Crystal record: Mg3Hg2S5 (I-4m2)

This crystal was derived from Mg3Hg2Se5 (I-4m2; itself a constructed crystal) by replacing Se by S.

We optimised the atoms and lattice with plane-wave r2SCAN in VASP, keeping the symmetry. We then ran the hybrid HSE06 (VASP) on the result. For comparison we relaxed it with PBEsol (VASP).

Computing times, on virtual CPUs of a shared Intel Xeon server
Method | k-points | One run
r2SCAN (VASP) | 6×6×6 | 3.9 min on 1 CPU
PBEsol (VASP) | 6×6×6 | 2.1 min on 1 CPU
mTASK (VASP) | 6×6×6 | 4 min on 1 CPU
HSE06 (VASP) | 4×4×4 | 4 min on 16 CPUs
One run is the wall time to compute the 10-atom cell from scratch, at fixed geometry with those k-points, plus any analysis of its bands, orbitals and charges, which differs between methods. Semilocal runs correct the energies, forces and stresses of HSE06 (VASP) for a coarse k-mesh, and a single run's time leaves them out.

Spin-orbit coupling is left out of the properties listed below, though the crystal holds Hg. The formation energy's elemental references include the S8 molecule. The HSE06 k-mesh is coarse, which can put its gap about 0.05 eV off.

The crystal is tetragonal (I-4m2). Its primitive cell in extended XYZ format, in Å:
10
Lattice="0 -4.0888 0 -4.0888 0 0 2.0444 -2.0444 -14.3244" pbc="T T T"
Mg 0 0 0
Mg -2.044 -2.044 -2.731
Mg 0 -4.089 -11.594
S 0 -2.044 -7.162
S 0 -2.044 -12.959
S 0 -2.044 -1.366
S -2.044 -4.089 -10.251
S -2.044 -4.089 -4.073
Hg -2.044 -2.044 -8.704
Hg 0 -4.089 -5.62

At 0 K, PBEsol finds a vibration that is very soft or unstable.

Band gap (eV): r2SCAN gives 1.37, HSE06 gives 1.97, PBEsol gives 0.99
Formation energy (eV/atom): r2SCAN gives −1.064, PBEsol gives −0.912
Volume per atom (Å³): r2SCAN gives 23.95, PBEsol gives 23.68
Bulk modulus (GPa): r2SCAN gives 60, PBEsol gives 59
Harmonic-mean electron mass (m_e): r2SCAN gives 0.233, HSE06 gives 0.237, PBEsol gives 0.179

In r2SCAN the gap is direct; the valence edge is mainly S p; the conduction edge is mainly Hg s and S s. mTASK in the program VASP disagrees on the harmonic-mean electron mass, giving 0.400 m_e.